Relaxed surfaces of SnMg15Si15BeAs24P8 (P1)

Miller indices refer to the conventional cell with roughly a = 12.0 Å, b = 11.7 Å, c = 11.7 Å, alpha = 90.0°, beta = 118.5°, gamma = 90.0°. A slab's termination, or an adsorbate's site, needn't be the most stable one. Unless it was free, the lattice is the bulk crystal's, which may come from another functional.

A (110) slab (48 As, 2 Be, 30 Mg, 16 P, 30 Si and 2 Sn atoms), relaxed in r2SCAN with the first 59 atoms held:
128
Lattice="11.642 0 0 5.7238 15.8273 0 0 0 28.5614" pbc="T T F"
P 11.591 0.193 11.224
Mg 4.384 2.372 11.335
As 11.749 4.418 11.335
Mg 4.296 6.229 11.287
As 5.491 12.261 11.339
As 11.317 12.261 11.328
Si 10.087 14.268 11.35
Sn 10.1 2.325 11.405
As 6.022 4.328 11.409
Mg 9.956 6.404 11.356
Si 4.226 10.258 11.37
Si 10.034 10.288 11.377
Si 15.851 14.236 11.372
As 11.555 8.475 11.487
As 5.71 8.442 11.558
P 8.62 10.291 13.141
P 14.457 10.259 13.146
Mg 1.411 0.547 13.335
Mg 7.194 0.547 13.292
Be 7.147 4.586 13.319
As 2.627 6.471 13.3
Si 7.277 8.472 13.344
Si 13.049 8.494 13.309
Mg 7.202 12.379 13.291
Mg 13.019 12.351 13.288
As 8.817 14.409 13.32
Si 13.013 4.482 13.392
As 8.383 6.449 13.356
As 14.617 14.398 13.354
As 2.874 2.687 13.469
As 8.609 2.747 13.523
P 5.816 4.482 15.039
P 11.58 4.497 15.121
Mg 10.119 6.608 15.222
Mg 4.245 10.618 15.227
Mg 10.106 10.621 15.157
As 5.572 0.773 15.305
Si 10.213 2.699 15.275
Si 4.377 2.818 15.31
Mg 4.396 6.557 15.282
As 11.765 8.636 15.285
As 5.977 8.683 15.318
Si 10.042 14.617 15.324
Si 15.873 14.563 15.341
As 11.441 0.698 15.355
As 5.742 12.755 15.42
As 11.534 12.787 15.408
Mg 7.154 4.863 17.118
P 8.648 14.579 17.097
P 14.442 14.592 17.104
Mg 7.305 0.887 17.243
As 8.916 2.924 17.237
Mg 13.027 4.879 17.187
As 8.456 10.837 17.195
Si 13.037 12.827 17.204
As 3.07 2.899 17.273
Si 13.003 8.88 17.262
As 14.276 10.84 17.275
Si 7.167 12.882 17.305
As 11.347 7.969 7.148
P 5.755 11.617 7.059
P 11.534 11.669 7.072
As 6.292 0.03 7.196
As 5.54 7.918 7.189
As 6.135 15.804 7.155
As 5.906 4.239 7.389
As 11.694 4.282 7.384
Mg 10.533 1.949 7.666
Mg 16.275 13.807 7.741
Mg 4.678 1.942 7.769
Mg 10.456 13.88 7.78
Si 4.697 9.988 7.878
Si 10.493 10.02 7.879
Si 4.559 6.006 8.034
Si 10.361 6.07 8.018
P 2.732 5.965 9.224
P 8.562 5.971 9.223
Mg 7.071 12.036 9.236
Mg 12.889 12.023 9.231
Si 7.105 0.132 9.34
Si 1.27 0.205 9.269
As 8.475 2.148 9.282
Si 13.044 4.112 9.314
Mg 12.953 8.065 9.295
As 2.638 2.141 9.378
Si 7.164 4.158 9.413
Mg 7.113 8.044 9.371
As 8.766 10.038 9.412
As 14.605 10.042 9.4
As 8.523 14.219 9.54
As 14.383 14.18 9.518
P 5.781 0.205 11.187
Mg 1.494 0.833 17.32
As 8.699 7.019 17.41
As 2.871 7.068 17.404
Si 7.166 8.808 17.362
P 11.572 8.833 19.092
P 5.757 8.867 19.14
As 11.706 13.072 19.15
Si 10.192 3.146 19.244
As 5.6 5.139 19.212
As 11.439 5.131 19.238
Mg 15.918 14.872 19.229
As 5.722 1.261 19.324
Si 4.315 3.19 19.268
Mg 4.357 11.026 19.33
As 6.033 13.012 19.296
Mg 9.895 14.994 19.333
As 11.59 1.242 19.417
Si 4.278 7.123 19.357
Si 10.044 7.067 19.374
Sn 10.063 10.934 19.356
Si 7.633 1.245 20.526
Si 1.883 1.177 20.66
Be 7.683 13.165 20.742
Mg 7.656 5.255 20.793
Mg 13.511 5.263 20.828
Si 13.434 13.09 20.751
Mg 7.625 9.165 20.921
Mg 13.424 9.182 20.865
P 8.835 3.007 21.035
P 3.034 3.023 21.087
As 14.308 15.146 21.38
As 9.185 7.196 21.486
As 3.354 7.259 21.456
As 8.855 11.411 21.529
As 8.481 15.103 21.5
As 14.568 11.408 21.611

A (110) slab (48 As, 2 Be, 30 Mg, 16 P, 30 Si and 2 Sn atoms), relaxed in r2SCAN with the first 61 atoms held:
128
Lattice="11.642 0 0 5.7238 15.8273 0 0 0 28.4951" pbc="T T F"
Mg 13.027 4.879 11.206
As 8.456 10.837 11.214
Si 13.037 12.827 11.223
Mg 7.305 0.887 11.262
As 3.07 2.899 11.292
As 8.916 2.924 11.256
Si 13.003 8.88 11.281
As 14.276 10.84 11.294
Si 7.167 12.882 11.324
Mg 1.485 0.842 11.357
As 8.688 7.012 11.428
As 2.845 7.056 11.435
Si 7.18 8.805 11.351
P 11.596 8.85 13.122
P 5.769 8.867 13.105
As 5.599 5.09 13.226
As 11.415 5.091 13.237
Si 4.369 7.097 13.248
Mg 4.389 11.029 13.233
As 11.754 13.075 13.233
Mg 15.943 14.886 13.185
Si 4.316 3.117 13.275
Si 10.15 3.088 13.268
Si 10.133 7.066 13.27
Sn 10.105 10.982 13.303
As 6.028 12.985 13.307
Mg 9.961 15.06 13.253
As 5.836 1.304 13.385
As 11.634 1.272 13.456
P 2.902 3.12 15.039
P 8.738 3.088 15.044
Si 1.559 1.302 15.242
Si 7.331 1.323 15.207
Mg 7.3 5.18 15.186
Mg 13.125 5.208 15.189
As 3.099 7.238 15.218
Mg 7.199 9.204 15.19
Mg 13.058 9.204 15.233
Be 7.152 13.242 15.217
As 14.274 15.128 15.197
As 8.899 7.227 15.252
Si 13.018 13.139 15.29
As 8.388 15.106 15.254
As 14.521 11.344 15.367
As 8.614 11.404 15.42
P 5.821 13.139 16.937
P 11.585 13.153 17.019
Mg 10.168 3.448 17.125
Mg 4.387 3.451 17.055
Mg 10.124 15.265 17.12
As 6.047 1.465 17.183
As 11.901 1.513 17.215
Si 4.323 7.447 17.222
Si 10.154 7.392 17.239
As 5.577 9.43 17.203
Si 10.218 11.355 17.173
Si 4.382 11.474 17.208
Mg 16.044 15.214 17.18
As 5.815 5.616 17.306
As 11.665 5.584 17.318
As 11.446 9.355 17.253
As 8.472 6.533 7.027
P 14.545 10.162 7.031
P 8.688 10.275 7.002
As 2.678 6.488 7.121
As 14.986 14.321 7.079
As 9.123 14.428 7.082
As 3.015 2.796 7.378
Mg 7.6 0.333 7.639
Mg 7.575 12.458 7.619
Mg 1.803 0.498 7.718
As 8.463 2.797 7.734
Mg 13.442 12.363 7.662
Si 7.732 8.534 7.771
Si 13.48 8.534 7.841
Be 7.486 4.76 7.899
Si 1.696 4.577 7.962
P 5.792 4.546 9.137
P 11.488 4.537 9.111
Mg 10.014 6.621 9.133
Mg 10.076 10.617 9.08
Mg 4.35 6.596 9.235
Mg 4.238 10.586 9.182
Si 15.793 14.542 9.229
Si 9.969 14.589 9.214
As 5.603 0.735 9.294
As 11.433 0.671 9.347
Si 10.197 2.657 9.309
Si 4.421 2.786 9.301
As 5.991 8.634 9.35
As 11.719 8.581 9.355
As 5.717 12.748 9.427
As 11.52 12.777 9.411
P 8.666 14.574 11.105
P 14.455 14.585 11.109
Mg 7.174 4.87 11.196
P 2.894 7.442 18.995
P 8.694 7.42 19.021
As 2.797 3.712 19.106
As 8.902 11.623 19.099
Mg 7.104 13.509 19.069
Si 1.491 1.75 19.205
Si 7.297 1.775 19.158
As 8.576 3.717 19.18
Si 7.218 5.662 19.21
Mg 7.261 9.551 19.248
As 14.704 11.602 19.154
Mg 12.979 13.527 19.159
Si 13.082 5.7 19.257
Mg 13.094 9.535 19.324
As 8.597 15.65 19.29
As 14.427 15.687 19.288
Si 10.502 15.661 20.496
Si 16.348 15.667 20.502
Mg 10.676 3.87 20.734
Mg 4.711 7.793 20.746
Mg 10.568 7.785 20.732
Si 4.794 11.716 20.681
Si 10.61 11.72 20.666
P 5.969 1.632 20.994
P 11.824 1.61 21.031
Sn 4.408 3.778 21.336
As 6.233 5.761 21.327
As 12.174 5.861 21.36
As 5.694 13.758 21.362
As 11.492 13.76 21.374
As 5.924 10.003 21.537
As 11.704 10.016 21.569

A (110) slab (48 As, 2 Be, 30 Mg, 16 P, 30 Si and 2 Sn atoms), relaxed in r2SCAN with the first 61 atoms held:
128
Lattice="11.642 0 0 5.7238 15.8273 0 0 0 28.4951" pbc="T T F"
Mg 13.027 4.879 11.206
As 8.456 10.837 11.214
Si 13.037 12.827 11.223
Mg 7.305 0.887 11.262
As 3.07 2.899 11.292
As 8.916 2.924 11.256
Si 13.003 8.88 11.281
As 14.276 10.84 11.294
Si 7.167 12.882 11.324
Mg 1.485 0.842 11.357
As 8.688 7.012 11.428
As 2.845 7.056 11.435
Si 7.18 8.805 11.351
P 11.596 8.85 13.122
P 5.769 8.867 13.105
As 5.599 5.09 13.226
As 11.415 5.091 13.237
Si 4.369 7.097 13.248
Mg 4.389 11.029 13.233
As 11.754 13.075 13.233
Mg 15.943 14.886 13.185
Si 4.316 3.117 13.275
Si 10.15 3.088 13.268
Si 10.133 7.066 13.27
Sn 10.105 10.982 13.303
As 6.028 12.985 13.307
Mg 9.961 15.06 13.253
As 5.836 1.304 13.385
As 11.634 1.272 13.456
P 2.902 3.12 15.039
P 8.738 3.088 15.044
Si 1.559 1.302 15.242
Si 7.331 1.323 15.207
Mg 7.3 5.18 15.186
Mg 13.125 5.208 15.189
As 3.099 7.238 15.218
Mg 7.199 9.204 15.19
Mg 13.058 9.204 15.233
Be 7.152 13.242 15.217
As 14.274 15.128 15.197
As 8.899 7.227 15.252
Si 13.018 13.139 15.29
As 8.388 15.106 15.254
As 14.521 11.344 15.367
As 8.614 11.404 15.42
P 5.821 13.139 16.937
P 11.585 13.153 17.019
Mg 10.168 3.448 17.125
Mg 4.387 3.451 17.055
Mg 10.124 15.265 17.12
As 6.047 1.465 17.183
As 11.901 1.513 17.215
Si 4.323 7.447 17.222
Si 10.154 7.392 17.239
As 5.577 9.43 17.203
Si 10.218 11.355 17.173
Si 4.382 11.474 17.208
Mg 16.044 15.214 17.18
As 5.815 5.616 17.306
As 11.665 5.584 17.318
As 11.446 9.355 17.253
As 8.477 6.519 7.034
P 14.545 10.164 7.026
P 8.695 10.264 6.996
As 2.689 6.493 7.124
As 14.966 14.322 7.098
As 9.082 14.422 7.111
As 3.017 2.805 7.376
Mg 7.566 12.418 7.62
Mg 7.616 0.376 7.654
Mg 1.793 0.524 7.724
As 8.528 2.811 7.661
Mg 13.433 12.351 7.67
Si 7.742 8.522 7.767
Si 13.484 8.534 7.842
Be 7.485 4.742 7.902
Si 1.698 4.585 7.965
P 5.791 4.548 9.132
P 11.494 4.54 9.117
Mg 10.015 6.62 9.135
Mg 10.073 10.611 9.077
Mg 4.356 6.595 9.242
Mg 4.239 10.577 9.18
Si 15.791 14.545 9.237
Si 9.964 14.597 9.228
As 5.595 0.735 9.291
Si 10.187 2.664 9.291
Si 4.421 2.792 9.305
As 5.997 8.635 9.347
As 11.427 0.677 9.352
As 11.722 8.582 9.354
As 5.714 12.749 9.432
As 11.512 12.778 9.414
P 8.663 14.576 11.111
P 14.455 14.586 11.112
Mg 7.172 4.868 11.192
P 2.896 7.442 18.995
P 8.692 7.42 19.017
As 2.799 3.711 19.107
As 8.9 11.62 19.098
Mg 7.103 13.507 19.07
Si 1.491 1.749 19.204
Si 7.297 1.773 19.159
As 8.576 3.716 19.181
Si 7.218 5.66 19.209
Mg 7.258 9.549 19.248
As 14.703 11.599 19.154
Mg 12.979 13.523 19.157
Si 13.085 5.698 19.254
Mg 13.092 9.532 19.326
As 8.596 15.646 19.295
As 14.426 15.683 19.291
Si 10.504 15.659 20.495
Si 16.347 15.666 20.503
Mg 10.676 3.869 20.732
Mg 4.711 7.794 20.748
Mg 10.562 7.783 20.73
Si 4.793 11.713 20.683
Si 10.606 11.717 20.667
P 5.969 1.631 20.993
P 11.823 1.609 21.028
Sn 4.405 3.775 21.343
As 6.233 5.759 21.324
As 12.173 5.861 21.355
As 5.694 13.756 21.361
As 11.494 13.757 21.37
As 5.925 10.002 21.539
As 11.699 10.012 21.569

A (1-10) slab (48 As, 2 Be, 30 Mg, 16 P, 30 Si and 2 Sn atoms), relaxed in r2SCAN with the first 61 atoms held:
128
Lattice="11.642 0 0 5.7133 15.8277 0 0 0 28.4924" pbc="T T F"
Mg 1.485 0.794 11.199
As 11.441 2.782 11.242
Si 7.175 8.709 11.249
Mg 7.305 0.885 11.253
As 5.572 2.824 11.321
Mg 7.194 4.85 11.285
Mg 13.053 4.807 11.281
Si 12.998 8.772 11.33
As 5.972 10.726 11.317
As 11.76 10.763 11.272
Si 7.272 12.711 11.292
Si 13.044 12.744 11.317
As 5.705 14.492 11.429
As 11.55 14.559 11.468
P 8.615 12.742 13.121
P 14.451 12.74 13.089
Si 10.213 2.674 13.241
Sn 10.1 6.562 13.232
As 3.07 0.666 13.253
As 8.916 0.7 13.281
Mg 4.384 6.627 13.286
As 14.271 8.575 13.279
As 8.45 8.655 13.285
Mg 4.24 10.634 13.252
Mg 10.1 10.704 13.261
Si 10.029 14.499 13.284
Si 15.863 14.508 13.255
Si 4.377 2.628 13.356
As 2.874 4.473 13.399
As 8.609 4.414 13.454
P 5.816 2.741 15.039
P 11.58 2.658 15.046
Mg 1.385 0.566 15.232
Mg 7.154 0.636 15.222
Si 13.013 4.381 15.193
As 6.022 6.369 15.226
Mg 7.197 12.397 15.186
Mg 13.013 12.402 15.159
Be 7.147 4.444 15.303
As 11.749 6.435 15.323
Si 7.162 8.354 15.31
Si 13.032 8.459 15.264
As 5.486 14.351 15.252
As 11.312 14.362 15.253
As 5.736 10.242 15.361
As 11.528 10.251 15.393
P 8.643 8.401 17.019
P 14.437 8.393 17.031
Mg 4.396 2.304 17.082
Mg 10.119 2.359 17.138
Mg 4.296 6.312 17.13
As 8.383 4.232 17.155
As 2.627 4.286 17.182
Si 4.225 10.15 17.168
Si 10.037 10.163 17.224
As 14.612 12.145 17.19
As 8.812 12.177 17.204
Si 15.846 14.133 17.216
Si 10.082 14.152 17.249
As 8.688 0.144 17.335
Mg 9.956 6.228 17.298
P 11.588 11.415 6.98
As 5.809 15.324 6.981
As 5.294 7.321 7.112
As 11.723 15.1 7.148
As 11.136 7.277 7.169
As 5.648 2.98 7.369
As 11.482 3.126 7.366
Be 6.859 13.601 7.615
Mg 6.827 5.315 7.685
Mg 12.739 5.366 7.698
Mg 7.047 9.08 7.681
Mg 12.678 9.236 7.723
P 6.673 11.606 7.728
Si 12.611 13.053 7.834
Si 1.102 1.274 7.894
Si 6.982 1.203 7.987
P 2.932 1.199 9.116
Mg 10.262 10.975 9.124
P 8.801 1.25 9.168
Mg 4.499 11.026 9.215
As 8.28 12.704 9.16
Mg 10.042 14.868 9.208
Mg 16.013 15.018 9.191
Si 4.305 3.033 9.326
Si 10.136 3.107 9.288
As 3.106 5.065 9.289
As 8.858 5.061 9.296
Si 4.45 7.045 9.255
Si 10.229 6.984 9.253
As 14.357 12.998 9.349
As 8.795 8.817 9.533
As 14.547 8.845 9.503
P 11.599 6.935 11.126
P 5.754 6.97 11.125
As 2.849 0.137 17.358
P 5.638 14.115 18.997
P 11.509 14.123 19.015
As 5.514 9.935 19.106
Si 7.265 0.03 19.235
As 5.952 2.019 19.208
As 11.745 2.025 19.152
Si 7.266 3.965 19.177
Si 13.017 3.982 19.188
Mg 7.252 8.015 19.165
Mg 13.076 8.081 19.207
As 11.353 10.014 19.162
Si 1.419 0.028 19.276
As 5.808 5.865 19.275
As 11.633 5.914 19.326
Mg 7.12 12.035 19.272
Mg 13.054 12.108 19.314
Si 3.907 5.9 20.502
Si 9.714 5.884 20.539
Mg 3.835 1.835 20.714
Mg 9.679 1.89 20.749
Si 3.809 9.839 20.668
Si 9.607 9.858 20.682
Mg 9.642 13.786 20.751
P 2.708 4.12 20.989
P 8.502 4.136 21.068
As 13.936 15.656 21.336
As 2.93 7.802 21.394
As 8.741 7.808 21.378
Sn 16.021 13.909 21.383
As 8.034 15.694 21.381
As 8.462 11.55 21.538
As 14.427 11.616 21.531

A (-122) slab (72 As, 3 Be, 45 Mg, 24 P, 45 Si and 3 Sn atoms), relaxed in r2SCAN with the first 64 atoms held:
192
Lattice="16.5054 0 0 -0.1441 21.3072 0 0 0 25.013" pbc="T T F"
As 7.393 2.683 11.288
Mg 9.222 6.533 11.348
As 11.436 7.925 11.346
As 15.507 13.222 11.321
As 7.259 13.28 11.319
As 11.373 18.586 11.347
Mg 5.305 1.235 11.44
Mg 13.39 1.261 11.425
As 15.619 2.626 11.36
As 3.174 8.033 11.37
Mg 13.258 11.861 11.421
Mg 4.995 11.955 11.43
Mg 9.155 17.227 11.426
Mg 0.929 17.263 11.438
As 3.152 18.599 11.352
Si 0.996 1.237 11.493
Mg 0.995 6.641 11.485
Si 5.051 6.628 11.514
Si 13.366 6.591 11.539
Si 1.035 11.928 11.535
Si 9.184 11.926 11.522
Si 13.328 17.282 11.493
Si 9.227 1.314 11.562
As 7.02 7.928 11.633
As 15.276 7.954 11.638
As 11.108 13.293 11.614
Si 5.069 17.228 11.582
As 6.97 18.625 11.62
As 15.229 18.64 11.633
As 2.99 2.557 11.658
As 11.197 2.632 11.678
As 2.839 13.327 11.712
P 4.957 5.316 13.356
P 13.239 5.307 13.396
P 0.782 10.645 13.38
P 9.04 10.631 13.372
P 4.798 15.919 13.35
P 13.162 15.985 13.399
P 0.738 21.295 13.371
P 8.993 21.259 13.376
Mg 7.143 3.971 13.479
Si 11.374 4.053 13.541
Si 7.197 9.319 13.539
Mg 11.219 9.329 13.52
Be 3.093 14.579 13.542
Si 11.306 14.604 13.548
Mg 7.003 14.704 13.55
Sn 15.417 14.685 13.548
Si 7.153 19.958 13.549
Mg 11.16 19.966 13.539
Si 15.379 20.012 13.543
Mg 15.406 3.948 13.614
Si 3.114 4.049 13.553
Si 15.478 9.309 13.556
Mg 3.008 9.417 13.572
Mg 2.915 19.97 13.55
As 1.149 5.315 13.711
As 9.407 5.318 13.703
As 13.506 10.604 13.691
As 5.288 10.682 13.725
As 9.377 15.947 13.714
As 1.195 15.968 13.707
As 5.182 21.261 13.725
As 13.403 21.288 13.7
As 15.54 7.978 6.888
As 7.334 8.097 6.931
As 3.144 13.414 6.899
As 11.392 13.37 6.909
As 7.225 18.717 6.884
As 15.475 18.696 6.885
As 11.443 2.78 6.951
As 3.195 2.793 7.095
As 6.93 2.793 7.321
As 2.795 8.18 7.347
As 6.878 13.447 7.344
As 15.188 2.811 7.359
As 11.036 8.107 7.352
As 2.707 18.779 7.362
As 10.953 18.794 7.374
As 15.135 13.419 7.46
Mg 13.325 6.813 7.631
Mg 5.131 6.931 7.626
Mg 9.186 12.17 7.632
Mg 5.046 17.518 7.644
Mg 13.272 17.547 7.629
Mg 0.974 1.54 7.678
Mg 9.222 1.625 7.712
Mg 0.993 12.209 7.664
Si 0.816 7.042 7.81
Si 4.857 12.344 7.832
Si 8.933 17.673 7.844
Si 5.089 1.653 7.855
Si 13.15 1.715 7.874
Si 9.022 6.962 7.875
Si 13.09 12.327 7.889
Si 0.692 17.668 7.852
P 8.994 5.19 9.147
P 13.199 10.538 9.194
P 4.938 10.594 9.195
P 0.81 15.912 9.214
P 9.021 15.905 9.186
P 4.884 21.205 9.201
P 13.13 21.238 9.198
P 0.831 5.317 9.269
Mg 7.137 9.23 9.319
Mg 15.387 9.176 9.295
Mg 11.207 14.565 9.291
Mg 7.104 19.889 9.298
Mg 15.309 19.87 9.281
Be 7.213 3.913 9.387
Si 15.487 3.922 9.4
Sn 3.07 3.992 9.406
Mg 11.235 3.97 9.356
Si 11.32 9.247 9.377
Si 3.058 9.325 9.396
Mg 3 14.481 9.379
Si 7.141 14.617 9.371
Si 15.423 14.68 9.405
Si 3.013 19.916 9.399
Si 11.251 19.955 9.397
As 13.542 5.228 9.646
As 5.339 5.284 9.601
As 1.06 10.558 9.622
As 9.371 10.562 9.628
As 5.188 15.908 9.629
As 13.44 15.909 9.619
As 1.035 21.187 9.607
As 9.307 21.254 9.656
As 11.475 2.566 15.378
As 3.253 2.68 15.449
As 3.178 13.311 15.367
As 7.254 18.596 15.448
As 15.603 7.944 15.466
As 7.342 7.993 15.477
As 11.43 13.279 15.454
As 15.493 18.717 15.49
Mg 1.05 1.268 15.633
Mg 5.191 6.541 15.62
Mg 13.417 6.551 15.648
Si 9.296 6.695 15.616
Mg 9.243 11.863 15.627
Si 13.335 11.924 15.634
Mg 5.096 17.119 15.551
Mg 9.302 1.095 15.661
Si 5.158 1.294 15.671
Si 13.502 1.305 15.678
Mg 1.128 11.835 15.671
Si 5.036 11.988 15.716
Mg 13.373 17.248 15.697
Si 0.868 17.315 15.651
Si 9.178 17.266 15.688
As 7.152 2.578 15.761
Si 1.008 6.575 15.759
As 2.964 7.935 15.816
As 11.239 8.016 15.796
As 7.04 13.269 15.836
As 15.323 13.253 15.803
As 2.879 18.571 15.81
As 11.137 18.588 15.832
As 15.376 2.64 15.897
Si 7.097 4.384 17.181
Be 15.356 4.363 17.232
Si 11.158 9.842 17.221
Si 6.955 15.11 17.236
Si 15.227 15.171 17.223
Si 2.794 20.432 17.205
Sn 11.457 4.358 17.293
Si 2.91 9.756 17.255
Mg 3.013 14.913 17.327
Si 11.058 20.422 17.251
Mg 3.028 4.452 17.39
Mg 15.457 9.616 17.412
Mg 7.165 9.712 17.406
Mg 11.203 14.966 17.398
Mg 7.051 20.239 17.421
Mg 15.338 20.462 17.402
P 4.913 0.135 17.565
P 13.13 0.194 17.587
P 0.695 5.435 17.59
P 9.092 5.492 17.554
P 4.858 10.79 17.61
P 13.149 10.828 17.566
P 0.683 16.137 17.55
P 8.927 16.134 17.596
As 9.431 0.128 18.143
As 1.242 0.219 18.123
As 13.565 5.438 18.116
As 5.413 5.498 18.095
As 1.149 10.805 18.147
As 9.415 10.876 18.13
As 13.449 16.118 18.141
As 5.202 16.181 18.086

A (12-2) slab (72 As, 3 Be, 45 Mg, 24 P, 45 Si and 3 Sn atoms), relaxed in r2SCAN with the first 64 atoms held:
192
Lattice="16.5128 0 0 0.1448 21.3072 0 0 0 25.0885" pbc="T T F"
As 2.969 2.724 11.313
As 11.154 2.781 11.286
As 7.125 8.043 11.293
As 15.377 8.03 11.325
As 11.257 13.378 11.348
As 15.447 18.676 11.334
As 7.216 18.784 11.343
Si 1.038 4.034 11.431
Be 9.287 4.009 11.391
Si 5.21 9.392 11.421
Si 13.449 9.403 11.449
As 3.002 13.32 11.353
Si 1.103 14.79 11.434
Sn 5.238 14.769 11.446
Si 9.372 14.786 11.442
Si 13.531 20.042 11.421
Si 5.269 20.096 11.447
Mg 5.231 4.032 11.529
Mg 13.352 4.055 11.539
Mg 1.064 9.397 11.54
Mg 9.332 9.401 11.533
Mg 9.427 20.155 11.512
As 15.606 2.738 11.628
As 7.448 2.771 11.644
As 11.533 8.026 11.625
As 3.281 8.052 11.622
As 7.465 13.308 11.565
As 15.742 13.383 11.611
Mg 13.496 14.788 11.607
As 3.349 18.738 11.597
As 11.592 18.723 11.602
Mg 1.117 20.067 11.553
As 9.452 5.409 13.281
As 13.561 0.049 13.384
As 5.28 0.077 13.416
Mg 11.285 1.346 13.385
As 1.202 5.389 13.351
As 5.343 10.7 13.385
As 13.634 10.777 13.35
As 1.263 16.067 13.393
As 9.528 16.064 13.398
Si 7.251 1.385 13.456
Si 3.163 6.703 13.541
Mg 7.19 6.721 13.526
Si 11.535 17.339 13.513
Si 3.189 17.394 13.505
Mg 7.31 17.407 13.532
Mg 3.012 1.374 13.552
Si 15.494 1.385 13.56
Si 11.394 6.74 13.602
Mg 15.434 6.686 13.552
Mg 3.081 11.974 13.612
Si 7.281 12.003 13.568
Mg 11.347 12.068 13.622
Si 15.607 12.079 13.589
Mg 15.428 17.3 13.557
P 0.822 0.077 13.723
P 9.086 0.092 13.728
P 5.01 5.407 13.686
P 13.227 5.417 13.715
P 0.898 10.706 13.698
P 9.15 10.741 13.699
P 5.086 16.085 13.691
P 13.293 16.02 13.802
As 15.46 2.639 6.946
As 2.984 7.86 6.898
As 11.259 7.914 6.885
As 15.307 13.149 6.865
As 11.388 18.537 6.863
As 3.179 18.572 6.865
As 7.142 2.539 6.969
Sn 1.099 4.384 7.104
As 3.009 12.848 7.157
As 7.501 7.821 7.326
As 11.583 13.181 7.346
Be 4.845 13.768 7.293
As 15.908 18.444 7.326
As 3.317 2.543 7.371
As 11.662 2.473 7.352
As 15.753 7.799 7.36
As 7.635 18.52 7.351
Mg 13.427 9.055 7.733
As 6.799 14.324 7.694
Mg 0.928 14.357 7.661
Mg 13.575 19.736 7.681
Mg 5.318 19.838 7.674
Si 5.388 3.594 7.824
Si 13.65 3.609 7.817
Si 1.259 8.897 7.822
Mg 5.165 8.949 7.762
Si 9.505 8.933 7.77
Si 13.634 14.268 7.785
Mg 9.467 14.679 7.761
Si 1.407 19.571 7.79
Si 9.679 19.622 7.792
Mg 9.326 3.744 7.865
As 5.62 15.994 9.11
As 1.134 0.06 9.226
As 9.434 0.137 9.188
As 5.3 5.423 9.238
As 13.529 5.422 9.246
As 9.371 10.77 9.204
As 13.657 16.055 9.248
Mg 3.139 17.42 9.243
Mg 15.402 1.456 9.325
Mg 3.004 6.716 9.336
Mg 11.209 6.715 9.301
As 1.113 10.682 9.307
Si 3.115 11.941 9.294
Mg 7.093 12.118 9.26
Mg 15.373 12.084 9.327
Mg 11.459 17.496 9.309
Si 3.111 1.364 9.391
Si 11.458 1.394 9.442
Mg 7.119 1.46 9.417
Si 7.345 6.639 9.364
Si 15.533 6.658 9.403
Si 11.381 12.025 9.403
Si 15.661 17.342 9.387
Si 7.479 17.476 9.434
P 13.279 0.041 9.597
P 4.971 0.087 9.625
P 0.869 5.345 9.598
P 5.004 10.706 9.569
P 13.238 10.717 9.613
P 1.009 16.031 9.563
P 9.135 5.389 9.743
P 9.304 16.191 9.699
As 15.295 2.775 15.445
As 2.962 8.089 15.422
As 11.266 8.198 15.425
As 7.139 13.4 15.413
As 15.318 13.479 15.388
As 3.056 18.746 15.411
As 11.285 18.693 15.422
As 7.06 2.7 15.454
Si 5.166 4.17 15.574
Sn 9.284 4.16 15.561
Si 13.394 4.17 15.587
Si 1.042 9.455 15.583
Si 9.318 9.499 15.608
Si 5.203 14.695 15.559
Be 13.477 14.774 15.596
Si 1.092 20.062 15.57
Si 9.39 20.066 15.562
As 11.489 2.689 15.704
Mg 0.964 4.189 15.715
Mg 13.413 9.646 15.738
Mg 9.352 14.74 15.705
Mg 5.203 20.147 15.742
Mg 13.455 20.081 15.706
As 3.222 2.817 15.804
As 15.58 8.143 15.786
As 7.339 8.177 15.805
Mg 5.091 9.522 15.763
As 3.223 13.438 15.791
As 11.593 13.504 15.839
Mg 0.958 14.787 15.778
As 15.676 18.725 15.824
As 7.416 18.777 15.795
Si 3.307 0.988 17.226
Si 15.708 6.335 17.211
Si 7.403 6.361 17.163
Si 3.349 11.619 17.227
Si 11.609 11.703 17.216
Si 7.58 16.918 17.165
Si 11.498 0.926 17.274
Mg 11.491 16.917 17.32
Si 15.721 16.897 17.315
Mg 15.403 1.057 17.359
Mg 3.008 6.471 17.404
Mg 11.367 6.556 17.372
Mg 7.225 11.765 17.423
Mg 15.42 11.898 17.376
Mg 3.059 17.068 17.362
Mg 7.163 1.053 17.457
As 5.476 15.9 17.529
As 1.298 10.546 17.647
As 1.417 21.18 17.626
As 5.415 5.244 17.66
As 13.658 5.228 17.668
As 9.572 10.531 17.686
As 13.787 15.782 17.692
As 9.631 21.126 17.673
P 9.174 5.281 17.848
P 0.862 5.314 18.032
P 9.225 15.915 18.003
P 13.364 21.289 18.025
P 5.044 10.66 18.062
P 13.283 10.681 18.058
P 0.973 15.938 18.053
P 5.121 21.29 18.052
